Relaxed structures from a DFT study of N on O's site next to Ti on Ga's site in Ga2O3 (C2/m)

They can include metastable forms and reference structures, such as a clean host or a free molecule. Learned potentials proposed many of the starting structures, and made any amorphous part.

A periodic cell (Ga67NO101Ti, charge +2), relaxed in HSE06:
170
Lattice="-3.3664 -4.563 -11.2802 -1.3865 -12.168 5.6401 -10.8923 6.084 -5.6401" pbc="T T T"
Ga -13.571 1.516 -15.269
O -13.088 -4.575 -13.474
O -13.102 -1.522 -13.49
O -13.108 1.519 -13.497
Ga -10.204 -3.042 -12.942
Ga -10.194 -0.008 -12.947
O -9.205 -1.526 -12.657
O -9.217 -4.565 -12.646
Ga -13.435 -6.086 -12.308
Ga -13.407 -3.048 -12.325
Ga -13.42 -0.001 -12.332
O -5.412 -4.573 -11.654
O -11.54 0.01 -11.651
O -11.545 -6.095 -11.605
O -11.54 -3.045 -11.636
O -13.6 -7.612 -10.886
O -7.46 -6.094 -10.929
O -13.58 -4.586 -10.892
O -7.462 -3.052 -10.925
O -13.586 -1.521 -10.919
Ga -11.71 -10.637 -10.216
Ga -11.731 -7.604 -10.209
Ga -5.567 -6.092 -10.247
Ga -11.708 -4.571 -10.201
Ga -5.583 -3.056 -10.232
Ga -11.705 -1.526 -10.232
Ga -11.717 1.517 -10.242
O -9.78 1.522 -9.955
O -9.813 -7.611 -9.866
O -3.657 -6.092 -9.925
O -9.793 -4.559 -9.894
O -9.794 -1.528 -9.912
Ga -8.822 -9.136 -9.689
Ga -8.826 -6.084 -9.689
Ga -8.798 -3.04 -9.622
Ga -8.812 -0.014 -9.623
O -12.052 -12.158 -9.08
O -5.919 -7.611 -9.076
O -5.935 -4.587 -9.078
O -12.043 -3.045 -9.064
O -5.926 -1.535 -9.075
O -12.031 0.008 -9.079
O -11.928 3.085 -9.099
O -11.983 -9.102 -9.006
O -11.982 -6.112 -8.996
O -8.342 -12.175 -7.852
O -8.456 -9.06 -7.85
O -8.354 0.016 -7.852
O -8.459 -6.153 -7.848
O -8.348 -3.037 -7.841
Ga -5.453 -13.688 -7.294
Ga -5.431 -10.658 -7.305
Ga -5.361 -7.615 -7.333
Ga -5.457 -4.571 -7.309
Ga -11.588 -3.034 -7.29
Ga -5.48 -1.525 -7.298
Ga -11.59 0.003 -7.298
Ga -11.575 3.052 -7.293
Ga -11.6 -9.141 -7.218
Ga -11.604 -6.072 -7.21
O -4.453 -12.176 -7.003
O -10.581 -10.655 -7.001
O -4.432 -9.145 -7.002
O -4.445 -6.076 -7.008
O -10.588 -4.556 -6.986
O -4.491 -3.046 -7.012
O -10.6 -1.516 -7.004
O -10.601 1.526 -7.017
O -10.582 4.571 -7.037
Ga -8.68 -13.711 -6.697
Ga -8.678 -10.71 -6.663
Ti -8.574 -7.607 -6.706
Ga -8.69 -4.503 -6.655
Ga -2.591 -3.058 -6.714
Ga -8.693 -1.498 -6.686
Ga -8.699 1.532 -6.695
N -10.66 -7.605 -6.39
O -6.769 -7.61 -6.054
O -6.801 -13.692 -6.004
O -6.795 -10.636 -6.026
O -13.001 -9.131 -5.998
O -13.005 -6.077 -5.992
O -6.81 -4.583 -6.019
O -6.817 -1.519 -5.995
O -6.824 1.547 -6.02
O -8.844 -12.171 -5.273
O -8.765 -9.14 -5.278
O -8.77 -6.075 -5.27
O -2.713 -4.557 -5.272
O -8.856 -3.041 -5.258
O -2.791 -1.52 -5.278
O -8.86 0.008 -5.276
O -8.854 3.055 -5.302
O -10.986 -7.604 -4.927
Ga -13.258 -7.603 -4.653
Ga -6.958 -12.191 -4.585
Ga -6.903 -9.162 -4.556
Ga -6.979 -3.023 -4.576
Ga -6.991 0.014 -4.583
Ga -6.963 3.05 -4.601
Ga -6.911 -6.049 -4.548
O -5.06 -15.22 -4.271
O -5.053 -12.168 -4.272
O -5.019 -9.128 -4.283
O -5.026 -6.088 -4.276
O -11.173 -4.559 -4.299
O -5.077 -3.056 -4.265
O -11.193 -1.51 -4.259
O -5.085 0.016 -4.272
O -11.182 1.524 -4.264
Ga -4.08 -13.696 -3.976
Ga -4.048 -10.658 -3.98
Ga -10.12 -9.19 -4.035
Ga -4.029 -7.607 -3.981
Ga -10.123 -6.013 -4.024
Ga -4.055 -4.557 -3.986
Ga -10.209 -3.021 -3.961
Ga -4.133 -1.515 -3.977
Ga -10.195 0.005 -3.967
Ga -10.185 3.041 -3.987
O -7.263 -7.606 -3.454
O -7.3 -10.659 -3.432
O -7.307 -4.553 -3.415
O -7.311 -1.513 -3.419
O -7.315 1.538 -3.435
O -9.79 -9.082 -2.266
O -9.786 -6.111 -2.254
O -3.629 -13.689 -2.199
O -3.608 -10.646 -2.204
O -3.59 -7.605 -2.206
O -3.584 -4.556 -2.216
O -9.735 -3.05 -2.19
O -3.598 -1.521 -2.225
O -3.585 1.509 -2.22
Ga -6.849 -10.642 -1.652
Ga -6.828 -7.599 -1.661
Ga -6.838 -4.554 -1.64
Ga -6.851 -1.517 -1.645
O -5.881 -12.17 -1.37
O -5.851 -9.125 -1.38
O -5.844 -6.075 -1.374
O -11.987 -4.561 -1.369
O -5.853 -3.035 -1.344
Ga -3.984 -12.155 -1.067
Ga -3.924 -6.084 -1.06
Ga -3.927 -3.04 -1.067
Ga -3.934 -0.002 -1.062
Ga -3.936 -9.124 -1.046
Ga -10.071 -7.599 -1.035
Ga -10.084 -4.562 -1.036
O -2.046 -9.134 -0.361
O -8.191 -7.594 -0.384
O -2.043 -6.08 -0.363
O -2.04 -3.039 -0.375
O -8.192 -4.574 -0.346
O -4.113 -10.648 0.373
O -4.093 -7.605 0.359
O -10.231 -6.068 0.362
O -4.09 -4.559 0.353
Ga -2.222 -10.639 1.044
Ga -2.196 -4.568 1.037
Ga -2.213 -7.602 1.05
O -6.442 -9.12 1.364
O -6.428 -6.094 1.373
Ga -5.465 -10.643 1.654
Ga -5.435 -7.615 1.652
O -2.428 -12.207 2.184
O -2.535 -9.132 2.208
O -2.56 -6.075 2.21
Ga -2.076 -12.167 3.989

A periodic cell (Ga67NO101Ti, charge +1, net moment 1 μB), relaxed in HSE06:
170
Lattice="-3.3664 -4.563 -11.2802 -1.3865 -12.168 5.6401 -10.8923 6.084 -5.6401" pbc="T T T"
Ga -13.561 1.519 -15.263
O -13.094 -4.569 -13.484
O -13.107 -1.522 -13.486
O -13.099 1.523 -13.489
Ga -10.199 -3.048 -12.939
Ga -10.198 -0.015 -12.945
O -9.214 -4.569 -12.641
O -9.207 -1.53 -12.649
Ga -13.443 -6.083 -12.324
Ga -13.424 -3.047 -12.328
Ga -13.423 0.003 -12.328
O -11.548 -6.09 -11.633
O -5.412 -4.57 -11.644
O -11.543 -3.045 -11.641
O -11.541 -0.003 -11.647
O -13.613 -7.607 -10.912
O -7.46 -6.093 -10.924
O -13.6 -4.566 -10.916
O -7.462 -3.048 -10.916
O -13.596 -1.521 -10.919
Ga -11.72 -10.652 -10.239
Ga -11.742 -7.604 -10.232
Ga -5.564 -6.088 -10.24
Ga -11.718 -4.557 -10.232
Ga -5.576 -3.052 -10.23
Ga -11.708 -1.519 -10.233
Ga -11.712 1.523 -10.233
O -3.655 -6.088 -9.913
O -9.797 -4.558 -9.894
O -9.793 -1.521 -9.906
O -9.788 1.527 -9.926
O -9.821 -7.606 -9.85
Ga -8.823 -9.134 -9.683
Ga -8.823 -6.078 -9.682
Ga -8.801 -3.036 -9.615
Ga -8.815 0.002 -9.613
O -12.051 -12.17 -9.078
O -12.056 -9.135 -9.077
O -5.911 -7.608 -9.071
O -12.056 -6.076 -9.073
O -5.924 -4.578 -9.073
O -12.048 -3.037 -9.074
O -5.916 -1.531 -9.072
O -12.04 0.005 -9.076
O -12.032 3.049 -9.076
O -8.368 -9.082 -7.865
O -8.369 -6.128 -7.863
O -8.347 -12.167 -7.841
O -8.349 -3.042 -7.837
O -8.345 0.008 -7.844
Ga -5.454 -13.689 -7.299
Ga -5.451 -10.652 -7.303
Ga -11.626 -9.157 -7.296
Ga -5.377 -7.607 -7.319
Ga -11.627 -6.053 -7.292
Ga -5.454 -4.564 -7.302
Ga -11.591 -3.026 -7.299
Ga -5.459 -1.524 -7.296
Ga -11.588 0.007 -7.299
Ga -11.585 3.045 -7.299
O -4.466 -12.169 -7.009
O -10.591 -10.66 -7.022
O -4.447 -9.142 -7.007
N -10.594 -7.605 -6.957
O -4.448 -6.072 -7.007
O -10.596 -4.549 -7.018
O -4.472 -3.045 -7.006
O -10.598 -1.512 -7.007
O -10.597 1.526 -7.011
O -10.595 4.566 -7.029
Ti -8.593 -7.605 -6.756
Ga -8.683 -13.704 -6.689
Ga -2.559 -3.045 -6.688
Ga -8.687 -1.504 -6.684
Ga -8.686 1.53 -6.689
Ga -8.701 -10.693 -6.649
Ga -8.706 -4.516 -6.645
O -6.8 -13.688 -6.002
O -6.811 -10.629 -6.016
O -12.958 -9.142 -5.998
O -6.765 -7.605 -6.03
O -12.962 -6.066 -5.997
O -6.813 -4.582 -6.013
O -6.802 -1.525 -5.998
O -6.8 1.527 -6.004
O -8.849 -12.168 -5.268
O -8.829 -9.109 -5.287
O -8.831 -6.098 -5.286
O -2.71 -4.567 -5.276
O -8.853 -3.042 -5.263
O -2.719 -1.522 -5.276
O -8.848 0.002 -5.275
O -8.847 3.045 -5.285
Ga -6.958 -12.185 -4.584
Ga -6.938 -9.149 -4.566
Ga -13.117 -7.603 -4.597
Ga -6.94 -6.063 -4.566
Ga -6.959 -3.028 -4.585
Ga -6.964 0.006 -4.588
Ga -6.958 3.042 -4.595
O -11.163 -7.602 -4.383
O -5.052 -15.217 -4.268
O -5.049 -12.168 -4.272
O -5.036 -9.13 -4.276
O -5.039 -6.086 -4.273
O -11.18 -4.562 -4.284
O -5.05 -3.046 -4.267
O -11.188 -1.516 -4.266
O -5.052 0.001 -4.269
O -11.18 1.522 -4.266
Ga -4.068 -13.694 -3.976
Ga -4.05 -10.653 -3.981
Ga -10.193 -9.122 -3.992
Ga -4.046 -7.608 -3.984
Ga -10.197 -6.08 -3.991
Ga -4.052 -4.563 -3.986
Ga -10.208 -3.037 -3.969
Ga -4.066 -1.52 -3.985
Ga -10.192 0.001 -3.977
Ga -10.185 3.041 -3.985
O -7.298 -10.657 -3.432
O -7.28 -7.605 -3.449
O -7.297 -4.553 -3.43
O -7.298 -1.518 -3.429
O -7.297 1.524 -3.432
O -3.606 -13.69 -2.203
O -3.602 -10.649 -2.205
O -9.739 -9.115 -2.221
O -3.598 -7.607 -2.208
O -9.741 -6.086 -2.22
O -3.597 -4.565 -2.211
O -9.739 -3.043 -2.199
O -3.598 -1.523 -2.212
O -3.592 1.516 -2.21
Ga -6.839 -10.648 -1.653
Ga -6.835 -7.603 -1.661
Ga -6.841 -4.558 -1.654
Ga -6.843 -1.522 -1.656
O -5.858 -12.171 -1.369
O -5.852 -9.125 -1.379
O -5.851 -6.079 -1.371
O -11.992 -4.562 -1.371
O -5.853 -3.041 -1.342
Ga -3.931 -6.089 -1.057
Ga -3.927 -3.044 -1.064
Ga -3.931 -0.002 -1.057
Ga -3.949 -12.167 -1.046
Ga -3.936 -9.128 -1.048
Ga -10.072 -7.602 -1.05
Ga -10.08 -4.565 -1.049
O -2.045 -9.122 -0.365
O -8.183 -7.6 -0.37
O -2.044 -6.078 -0.365
O -8.186 -4.563 -0.36
O -2.042 -3.042 -0.365
O -4.106 -10.64 0.364
O -4.098 -7.6 0.361
O -10.24 -6.084 0.355
O -4.094 -4.557 0.355
Ga -2.214 -10.643 1.047
Ga -2.209 -7.602 1.046
Ga -2.197 -4.565 1.04
O -6.432 -9.123 1.372
O -6.433 -6.089 1.38
Ga -5.448 -10.647 1.657
Ga -5.436 -7.611 1.661
O -2.529 -12.171 2.204
O -2.543 -9.124 2.205
O -2.556 -6.076 2.205
Ga -2.085 -12.167 3.982

A periodic cell (Ga67NO101Ti), relaxed in HSE06:
170
Lattice="-3.3664 -4.563 -11.2802 -1.3865 -12.168 5.6401 -10.8923 6.084 -5.6401" pbc="T T T"
Ga -13.561 1.52 -15.261
O -13.1 -4.566 -13.487
O -13.103 -1.523 -13.485
O -13.106 1.52 -13.486
Ga -10.203 -3.047 -12.94
Ga -10.204 -0.006 -12.942
O -9.214 -1.527 -12.65
O -9.215 -4.568 -12.647
Ga -13.439 -6.085 -12.326
Ga -13.438 -3.044 -12.328
Ga -13.439 0 -12.327
O -11.549 -6.086 -11.644
O -5.411 -4.564 -11.643
O -11.548 -3.044 -11.645
O -11.549 -0.004 -11.646
O -13.605 -7.606 -10.917
O -7.461 -6.085 -10.917
O -13.604 -4.562 -10.921
O -7.463 -3.043 -10.916
O -13.601 -1.522 -10.919
Ga -11.718 -10.65 -10.234
Ga -11.721 -7.605 -10.221
Ga -5.569 -6.087 -10.23
Ga -11.716 -4.56 -10.234
Ga -5.571 -3.043 -10.234
Ga -11.712 -1.517 -10.237
Ga -11.715 1.526 -10.237
O -9.795 -7.605 -9.92
O -3.657 -6.085 -9.908
O -9.797 -4.558 -9.905
O -9.796 -1.518 -9.91
O -9.796 1.524 -9.914
Ga -8.815 -9.132 -9.642
Ga -8.815 -6.078 -9.641
Ga -8.807 -3.037 -9.62
Ga -8.812 0.004 -9.619
O -12.053 -12.173 -9.076
O -12.064 -9.139 -9.082
O -5.907 -7.606 -9.067
O -12.063 -6.07 -9.082
O -5.911 -4.564 -9.076
O -12.05 -3.036 -9.078
O -5.908 -1.521 -9.076
O -12.046 0.004 -9.077
O -12.055 3.043 -9.072
O -8.335 -9.124 -7.853
O -8.335 -6.086 -7.853
O -8.347 -12.176 -7.846
O -8.348 -3.034 -7.846
O -8.349 0.006 -7.846
Ga -5.451 -13.69 -7.301
Ga -5.45 -10.649 -7.302
Ga -11.595 -9.123 -7.297
Ga -5.443 -7.606 -7.287
Ga -11.596 -6.086 -7.296
Ga -5.451 -4.563 -7.301
Ga -11.592 -3.035 -7.303
Ga -5.451 -1.52 -7.3
Ga -11.592 0.005 -7.301
Ga -11.592 3.044 -7.299
O -4.463 -12.169 -7.012
O -10.598 -10.659 -7.019
O -4.458 -9.132 -7.014
N -10.57 -7.605 -7.01
O -4.46 -6.08 -7.012
O -10.599 -4.55 -7.019
O -4.465 -3.042 -7.01
O -10.601 -1.515 -7.012
O -10.602 1.524 -7.012
O -10.604 4.564 -7.005
Ga -8.687 -13.698 -6.687
Ga -8.693 -10.675 -6.675
Ti -8.81 -7.605 -6.737
Ga -8.694 -4.534 -6.675
Ga -2.55 -3.044 -6.686
Ga -8.688 -1.511 -6.686
Ga -8.688 1.525 -6.685
O -6.797 -13.69 -6.004
O -6.803 -10.646 -6.012
O -12.951 -9.141 -5.996
O -6.761 -7.606 -5.977
O -12.952 -6.067 -5.996
O -6.804 -4.565 -6.012
O -6.798 -1.521 -6.004
O -6.796 1.522 -6.005
O -8.849 -12.169 -5.274
O -8.843 -9.122 -5.271
O -8.844 -6.087 -5.271
O -2.714 -4.568 -5.276
O -8.851 -3.04 -5.274
O -2.714 -1.52 -5.275
O -8.849 0 -5.277
O -8.85 3.04 -5.277
Ga -6.955 -12.168 -4.591
Ga -6.943 -9.116 -4.598
Ga -13.104 -7.604 -4.595
Ga -6.945 -6.094 -4.598
Ga -6.956 -3.043 -4.592
Ga -6.958 -0.001 -4.595
Ga -6.96 3.04 -4.594
O -5.044 -15.212 -4.269
O -5.042 -12.169 -4.272
O -5.034 -9.13 -4.265
O -5.036 -6.083 -4.261
O -11.183 -4.563 -4.275
O -5.043 -3.043 -4.27
O -11.183 -1.52 -4.271
O -5.045 -0.001 -4.268
O -11.182 1.52 -4.27
O -11.193 -7.604 -4.244
Ga -4.056 -13.691 -3.978
Ga -4.049 -10.651 -3.979
Ga -10.199 -9.123 -3.978
Ga -4.051 -7.606 -3.98
Ga -10.2 -6.083 -3.979
Ga -4.052 -4.562 -3.978
Ga -10.199 -3.042 -3.978
Ga -4.057 -1.522 -3.98
Ga -10.194 0 -3.98
Ga -10.194 3.041 -3.98
O -7.289 -10.643 -3.441
O -7.295 -7.605 -3.429
O -7.29 -4.567 -3.441
O -7.295 -1.523 -3.436
O -7.295 1.518 -3.436
O -3.602 -13.689 -2.203
O -3.6 -10.647 -2.203
O -9.735 -9.125 -2.205
O -3.597 -7.605 -2.204
O -9.736 -6.082 -2.206
O -3.594 -4.563 -2.203
O -9.737 -3.043 -2.205
O -3.598 -1.523 -2.205
O -3.598 1.517 -2.206
Ga -6.838 -10.644 -1.663
Ga -6.838 -7.603 -1.656
Ga -6.841 -4.564 -1.663
Ga -6.84 -1.524 -1.66
O -5.852 -12.166 -1.371
O -5.851 -9.124 -1.368
O -5.849 -6.082 -1.364
O -11.988 -4.563 -1.371
O -5.848 -3.044 -1.373
Ga -3.937 -12.166 -1.045
Ga -3.936 -9.126 -1.046
Ga -10.075 -7.603 -1.048
Ga -3.933 -6.086 -1.048
Ga -10.073 -4.563 -1.045
Ga -3.933 -3.043 -1.049
Ga -3.932 -0.002 -1.049
O -2.044 -9.121 -0.366
O -8.184 -7.604 -0.362
O -2.044 -6.082 -0.364
O -8.183 -4.564 -0.365
O -2.044 -3.042 -0.36
O -4.104 -10.639 0.365
O -4.098 -7.602 0.365
O -10.241 -6.088 0.36
O -4.094 -4.562 0.364
Ga -2.21 -10.649 1.044
Ga -2.206 -7.605 1.044
Ga -2.203 -4.562 1.05
O -6.433 -9.126 1.373
O -6.433 -6.088 1.377
Ga -5.446 -10.647 1.659
Ga -5.441 -7.609 1.66
O -2.548 -12.167 2.208
O -2.54 -9.126 2.203
O -2.544 -6.084 2.204
Ga -2.085 -12.168 3.981

A periodic cell (Ga67NO101Ti, charge +2), relaxed in DD-r2SCAN (26.5% exact exchange):
170
Lattice="-3.3153 -4.5262 -11.2031 -1.3831 -12.0698 5.6015 -10.7797 6.0349 -5.6015" pbc="T T T"
Ga -13.409 1.503 -15.163
O -12.93 -4.539 -13.383
O -12.944 -1.511 -13.397
O -12.949 1.506 -13.404
Ga -10.087 -3.02 -12.854
Ga -10.078 -0.011 -12.859
O -9.103 -4.53 -12.564
O -9.091 -1.516 -12.574
Ga -13.282 -6.039 -12.225
Ga -13.255 -3.025 -12.24
Ga -13.267 -0.001 -12.246
O -5.336 -4.537 -11.569
O -11.405 -3.023 -11.553
O -11.405 0.007 -11.567
O -11.41 -6.048 -11.524
O -7.371 -6.046 -10.858
O -7.373 -3.028 -10.854
O -13.453 -7.551 -10.816
O -13.433 -4.55 -10.822
O -13.438 -1.51 -10.848
Ga -5.497 -6.043 -10.175
Ga -5.512 -3.032 -10.163
Ga -11.575 -1.514 -10.163
Ga -11.587 1.503 -10.17
Ga -11.582 -10.554 -10.148
Ga -11.6 -7.544 -10.143
Ga -11.578 -4.534 -10.134
O -3.605 -6.043 -9.851
O -9.67 1.51 -9.885
O -9.702 -7.551 -9.792
O -9.683 -4.522 -9.825
O -9.684 -1.515 -9.842
Ga -8.715 -9.065 -9.621
Ga -8.718 -6.034 -9.621
Ga -8.691 -3.015 -9.557
Ga -8.704 -0.014 -9.558
O -11.929 -12.062 -9.017
O -5.855 -7.55 -9.009
O -5.87 -4.55 -9.014
O -11.92 -3.021 -9.002
O -5.861 -1.523 -9.013
O -11.908 0.007 -9.016
O -11.801 3.06 -9.035
O -11.861 -9.031 -8.948
O -11.86 -6.063 -8.939
O -8.24 -12.079 -7.799
O -8.349 -8.997 -7.798
O -8.352 -6.095 -7.796
O -8.246 -3.011 -7.789
O -8.252 0.016 -7.799
Ga -5.368 -10.573 -7.254
Ga -5.297 -7.554 -7.28
Ga -5.394 -4.534 -7.258
Ga -5.391 -13.578 -7.244
Ga -11.486 -9.073 -7.174
Ga -11.49 -6.019 -7.167
Ga -11.47 -3.01 -7.241
Ga -5.419 -1.513 -7.249
Ga -11.471 0.002 -7.248
Ga -11.456 3.026 -7.242
O -4.393 -12.079 -6.957
O -10.466 -10.571 -6.956
O -4.372 -9.073 -6.956
O -4.385 -6.026 -6.962
O -4.431 -3.021 -6.967
O -10.483 -1.504 -6.959
O -10.486 1.512 -6.971
O -10.468 4.533 -6.988
O -10.474 -4.519 -6.942
Ga -8.582 -13.602 -6.651
Ti -8.481 -7.546 -6.657
Ga -2.551 -3.033 -6.665
Ga -8.581 -10.625 -6.621
Ga -8.593 -4.467 -6.613
Ga -8.596 -1.486 -6.64
Ga -8.602 1.519 -6.649
N -10.554 -7.545 -6.354
O -6.721 -13.583 -5.959
O -6.715 -10.552 -5.98
O -12.864 -9.059 -5.954
O -6.685 -7.549 -6.004
O -6.729 -4.545 -5.973
O -6.737 -1.507 -5.951
O -6.744 1.534 -5.976
O -12.868 -6.027 -5.948
O -8.762 3.029 -5.268
O -8.751 -12.074 -5.241
O -8.674 -9.067 -5.243
O -8.679 -6.026 -5.236
O -2.677 -4.522 -5.238
O -8.764 -3.017 -5.227
O -2.751 -1.509 -5.244
O -8.768 0.007 -5.244
O -10.878 -7.543 -4.887
Ga -6.884 -12.093 -4.555
Ga -13.113 -7.542 -4.623
Ga -6.916 0.012 -4.554
Ga -6.889 3.024 -4.569
Ga -6.829 -9.088 -4.524
Ga -6.836 -6.002 -4.517
Ga -6.904 -3.001 -4.548
O -11.06 -4.522 -4.269
O -5.004 -15.098 -4.238
O -4.997 -12.071 -4.239
O -4.962 -9.055 -4.249
O -4.969 -6.041 -4.243
O -5.02 -3.033 -4.233
O -11.08 -1.498 -4.227
O -5.029 0.014 -4.24
O -11.069 1.512 -4.231
Ga -3.994 -10.573 -3.952
Ga -10.016 -9.113 -4.005
Ga -3.974 -7.547 -3.952
Ga -10.02 -5.968 -3.996
Ga -4.002 -4.522 -3.957
Ga -4.077 -1.505 -3.95
Ga -10.074 3.016 -3.957
Ga -4.026 -13.587 -3.948
Ga -10.098 -2.997 -3.935
Ga -10.084 0.005 -3.94
O -7.23 -10.574 -3.408
O -7.194 -7.546 -3.428
O -7.237 -4.517 -3.392
O -7.241 -1.502 -3.397
O -7.245 1.523 -3.411
O -3.579 -13.579 -2.185
O -3.559 -10.561 -2.189
O -9.686 -9.009 -2.25
O -3.54 -7.544 -2.19
O -9.682 -6.064 -2.238
O -3.534 -4.52 -2.2
O -9.629 -3.027 -2.177
O -3.547 -1.51 -2.21
O -3.535 1.495 -2.205
Ga -6.783 -10.557 -1.64
Ga -6.762 -7.538 -1.649
Ga -6.772 -4.518 -1.63
Ga -6.785 -1.506 -1.636
O -5.818 -12.073 -1.363
O -5.788 -9.052 -1.372
O -5.78 -6.026 -1.367
O -11.867 -4.525 -1.362
O -5.79 -3.011 -1.337
Ga -3.94 -12.058 -1.057
Ga -3.881 -6.036 -1.051
Ga -3.884 -3.016 -1.058
Ga -3.89 -0.004 -1.053
Ga -3.893 -9.051 -1.038
Ga -9.972 -7.538 -1.026
Ga -9.983 -4.526 -1.029
O -2.021 -9.06 -0.354
O -8.108 -7.534 -0.377
O -2.018 -6.032 -0.355
O -2.015 -3.015 -0.366
O -8.108 -4.538 -0.342
O -4.052 -4.523 0.347
O -4.074 -10.563 0.368
O -4.056 -7.544 0.354
O -10.135 -6.02 0.356
Ga -2.202 -10.552 1.037
Ga -2.193 -7.541 1.043
Ga -2.177 -4.531 1.031
O -6.384 -9.048 1.357
O -6.37 -6.047 1.365
Ga -5.41 -10.559 1.643
Ga -5.38 -7.556 1.641
O -2.41 -12.109 2.17
O -2.52 -9.058 2.194
O -2.546 -6.026 2.197
Ga -2.066 -12.069 3.963

A periodic cell (Ga67NO101Ti, charge +1, net moment 1 μB), relaxed in DD-r2SCAN (26.5% exact exchange):
170
Lattice="-3.3153 -4.5262 -11.2031 -1.3831 -12.0698 5.6015 -10.7797 6.0349 -5.6015" pbc="T T T"
Ga -13.401 1.507 -15.157
O -12.938 -4.532 -13.392
O -12.953 -1.509 -13.394
O -12.943 1.512 -13.396
Ga -10.085 -3.024 -12.851
Ga -10.085 -0.017 -12.857
O -9.103 -4.533 -12.557
O -9.096 -1.518 -12.565
Ga -13.293 -6.035 -12.239
Ga -13.273 -3.023 -12.243
Ga -13.273 0.004 -12.242
O -11.416 -6.041 -11.551
O -5.338 -4.533 -11.559
O -11.411 -3.021 -11.558
O -11.409 -0.002 -11.563
O -7.374 -6.044 -10.851
O -13.469 -7.545 -10.842
O -13.455 -4.529 -10.846
O -7.375 -3.024 -10.845
O -13.452 -1.509 -10.848
Ga -11.594 -10.568 -10.17
Ga -11.614 -7.543 -10.164
Ga -5.496 -6.039 -10.168
Ga -11.591 -4.52 -10.164
Ga -5.508 -3.027 -10.16
Ga -11.582 -1.506 -10.163
Ga -11.586 1.511 -10.162
O -9.681 1.515 -9.855
O -9.714 -7.545 -9.775
O -3.606 -6.039 -9.841
O -9.691 -4.52 -9.825
O -9.686 -1.508 -9.836
Ga -8.719 -9.062 -9.613
Ga -8.719 -6.027 -9.612
Ga -8.698 -3.011 -9.55
Ga -8.709 0.002 -9.547
O -11.931 -12.073 -9.015
O -11.938 -9.063 -9.018
O -5.848 -7.546 -9.006
O -11.939 -6.025 -9.014
O -5.861 -4.54 -9.01
O -11.928 -3.012 -9.012
O -5.853 -1.518 -9.01
O -11.92 0.005 -9.013
O -11.913 3.024 -9.012
O -8.247 -12.07 -7.789
O -8.264 -9.018 -7.811
O -8.265 -6.069 -7.81
O -8.249 -3.016 -7.784
O -8.245 0.008 -7.791
Ga -5.391 -10.566 -7.252
Ga -11.517 -9.089 -7.251
Ga -5.315 -7.546 -7.268
Ga -5.395 -4.526 -7.251
Ga -5.395 -13.579 -7.249
Ga -11.518 -5.999 -7.247
Ga -11.476 -3 -7.25
Ga -5.401 -1.511 -7.247
Ga -11.472 0.008 -7.248
Ga -11.469 3.02 -7.248
O -4.41 -12.071 -6.963
O -10.48 -10.574 -6.977
O -4.39 -9.069 -6.961
O -4.391 -6.021 -6.96
O -10.484 -4.512 -6.973
O -4.416 -3.019 -6.96
O -10.484 -1.499 -6.962
O -10.484 1.514 -6.965
O -10.482 4.529 -6.981
N -10.49 -7.544 -6.923
Ti -8.5 -7.544 -6.705
Ga -8.587 -13.593 -6.642
Ga -8.606 -10.607 -6.607
Ga -8.611 -4.48 -6.605
Ga -2.523 -3.02 -6.64
Ga -8.593 -1.492 -6.638
Ga -8.591 1.517 -6.642
O -6.723 -13.578 -5.957
O -6.733 -10.544 -5.969
O -12.823 -9.068 -5.952
O -6.682 -7.544 -5.981
O -12.827 -6.017 -5.95
O -6.736 -4.544 -5.967
O -6.726 -1.513 -5.954
O -6.723 1.514 -5.958
O -8.74 -9.035 -5.253
O -8.742 -6.05 -5.252
O -8.757 3.02 -5.252
O -8.759 -12.07 -5.236
O -2.678 -4.53 -5.243
O -8.764 -3.017 -5.232
O -2.687 -1.509 -5.242
O -8.759 0.002 -5.242
Ga -6.886 -12.086 -4.554
Ga -12.985 -7.541 -4.564
Ga -6.888 -3.004 -4.556
Ga -6.892 0.005 -4.558
Ga -6.886 3.016 -4.564
Ga -6.864 -9.075 -4.534
Ga -6.867 -6.014 -4.534
O -11.054 -7.541 -4.341
O -11.07 -4.525 -4.251
O -4.999 -15.094 -4.235
O -4.996 -12.07 -4.239
O -4.982 -9.056 -4.242
O -4.984 -6.037 -4.239
O -4.997 -3.022 -4.234
O -11.078 -1.503 -4.234
O -4.999 0 -4.236
O -11.07 1.51 -4.233
Ga -3.998 -10.568 -3.952
Ga -10.087 -9.048 -3.961
Ga -3.994 -7.547 -3.955
Ga -10.09 -6.031 -3.96
Ga -4.001 -4.526 -3.956
Ga -4.016 -1.509 -3.956
Ga -10.077 3.017 -3.956
Ga -4.017 -13.583 -3.948
Ga -10.099 -3.012 -3.943
Ga -10.085 0.001 -3.949
O -7.232 -10.571 -3.408
O -7.213 -7.543 -3.424
O -7.23 -4.517 -3.407
O -7.231 -1.506 -3.406
O -7.231 1.511 -3.408
O -3.559 -13.579 -2.187
O -3.554 -10.564 -2.189
O -9.634 -9.042 -2.204
O -3.552 -7.546 -2.192
O -9.635 -6.037 -2.203
O -3.55 -4.528 -2.194
O -9.635 -3.019 -2.185
O -3.552 -1.511 -2.196
O -3.546 1.503 -2.194
Ga -6.777 -10.562 -1.642
Ga -6.773 -7.541 -1.65
Ga -6.779 -4.522 -1.643
Ga -6.78 -1.51 -1.646
O -5.799 -12.073 -1.362
O -5.792 -9.052 -1.371
O -5.791 -6.03 -1.364
O -11.874 -4.526 -1.364
O -5.794 -3.017 -1.334
Ga -3.887 -3.019 -1.054
Ga -3.909 -12.069 -1.037
Ga -3.895 -9.054 -1.039
Ga -9.974 -7.541 -1.041
Ga -3.89 -6.04 -1.048
Ga -9.981 -4.528 -1.041
Ga -3.89 -0.002 -1.048
O -2.023 -9.048 -0.358
O -8.102 -7.539 -0.363
O -2.022 -6.029 -0.357
O -8.105 -4.525 -0.353
O -2.02 -3.018 -0.357
O -10.147 -6.036 0.349
O -4.071 -10.554 0.358
O -4.063 -7.538 0.356
O -4.059 -4.52 0.35
Ga -2.197 -10.557 1.041
Ga -2.192 -7.54 1.039
Ga -2.18 -4.527 1.034
O -6.376 -9.051 1.365
O -6.378 -6.042 1.373
Ga -5.395 -10.562 1.647
Ga -5.384 -7.551 1.65
O -2.519 -12.072 2.19
O -2.531 -9.05 2.191
O -2.544 -6.027 2.192
Ga -2.078 -12.069 3.955
